Relaxed crystal structures

PbVO3Cl (Pnma), relaxed in r2SCAN+rVV10:
{"group": "Pnma", "cell": {"a": 10.026, "b": 5.247, "c": 7.093}, "sites": [["Pb", "4c", 0.1743, 0.25, 0.1051], ["V", "4c", 0.0287, 0.25, 0.5684], ["O", "4c", 0.1404, 0.25, 0.7313], ["O", "8d", 0.0894, 0.0061, 0.3876], ["Cl", "4c", 0.395, 0.25, 0.4461]]}

KVO3 (Pbcm), relaxed in r2SCAN+rVV10:
{"group": "Pbcm", "cell": {"a": 5.114, "b": 10.579, "c": 5.615}, "sites": [["K", "4d", 0.9377, 0.3958, 0.25], ["V", "4d", 0.4724, 0.1592, 0.25], ["O", "4d", 0.1507, 0.1494, 0.25], ["O", "4d", 0.6009, 0.0178, 0.25], ["O", "4c", 0.5865, 0.25, 0]]}

K3V5O14 (P31m), relaxed in r2SCAN+rVV10:
{"group": "P31m", "cell": {"a": 8.644, "c": 4.872}, "sites": [["K", "3c", 0.6112, 0, 0], ["V", "3c", 0.2287, 0, 0.488], ["V", "2b", "1/3", "2/3", 0.4748], ["O", "3c", 0.2482, 0, 0.8145], ["O", "2b", "1/3", "2/3", 0.8088], ["O", "3c", 0.8311, 0, 0.4171], ["O", "6d", 0.461, 0.1679, 0.3555]]}

KNaV2O6 (C2/c), relaxed in r2SCAN+rVV10:
{"group": "C2/c", "cell": {"a": 10.496, "b": 9.882, "c": 5.764, "beta": 104.39}, "sites": [["Na", "4e", 0, 0.9058, 0.25], ["K", "4e", 0, 0.3046, 0.25], ["V", "8f", 0.286, 0.0868, 0.221], ["O", "8f", 0.1245, 0.086, 0.1493], ["O", "8f", 0.3427, 0.2402, 0.2863], ["O", "8f", 0.3487, 0.016, 0.9832]]}

K4V5O14 (C2), relaxed in r2SCAN+rVV10:
{"group": "C2", "cell": {"a": 12.611, "b": 7.53, "c": 8.372, "beta": 110.46}, "sites": [["V", "2a", 0, 0.813, 0], ["V", "4c", 0.9511, 0.0669, 0.2757], ["V", "4c", 0.7634, 0.3305, 0.2858], ["O", "2a", 0, 0.599, 0], ["O", "4c", 0.9633, 0.8579, 0.2071], ["O", "4c", 0.6468, 0.4056, 0.1164], ["O", "4c", 0.8045, 0.1211, 0.207], ["O", "2b", 0, 0.0849, 0.5], ["O", "4c", 0.0152, 0.2064, 0.1933], ["O", "4c", 0.8632, 0.4824, 0.3202], ["O", "4c", 0.7374, 0.2951, 0.4626], ["K", "4c", 0.7785, 0.2577, 0.861], ["K", "4c", 0.5747, 0.0327, 0.3471]]}

K4V5O14 (C2), relaxed in r2SCAN+rVV10:
{"group": "C2", "cell": {"a": 13.746, "b": 7.232, "c": 9.5, "beta": 130.4}, "sites": [["V", "2a", 0, 0.078, 0], ["V", "4c", 0.9251, 0.022, 0.2686], ["V", "4c", 0.7686, 0.3322, 0.2901], ["O", "2a", 0, 0.302, 0], ["O", "4c", 0.0282, 0.0107, 0.2258], ["O", "4c", 0.6714, 0.5062, 0.1334], ["O", "4c", 0.865, 0.2451, 0.2334], ["O", "2b", 0, 0.9525, 0.5], ["O", "4c", 0.8103, 0.8735, 0.1444], ["O", "4c", 0.8622, 0.4224, 0.4998], ["O", "4c", 0.6825, 0.1603, 0.2738], ["K", "4c", 0.9326, 0.5481, 0.1367], ["K", "4c", 0.259, 0.2901, 0.3857]]}

K4V5O14 (C2), relaxed in r2SCAN:
{"group": "C2", "cell": {"a": 13.855, "b": 7.329, "c": 9.594, "beta": 130.08}, "sites": [["V", "2a", 0, 0.078, 0], ["V", "4c", 0.924, 0.0239, 0.2697], ["V", "4c", 0.7647, 0.329, 0.2889], ["O", "2a", 0, 0.2992, 0], ["O", "4c", 0.0235, 0.0196, 0.2223], ["O", "4c", 0.6681, 0.5006, 0.1344], ["O", "4c", 0.8596, 0.2414, 0.2315], ["O", "2b", 0, 0.9586, 0.5], ["O", "4c", 0.8131, 0.8733, 0.1493], ["O", "4c", 0.8582, 0.4189, 0.4952], ["O", "4c", 0.6802, 0.1606, 0.2764], ["K", "4c", 0.9326, 0.54, 0.1398], ["K", "4c", 0.2573, 0.2869, 0.3827]]}
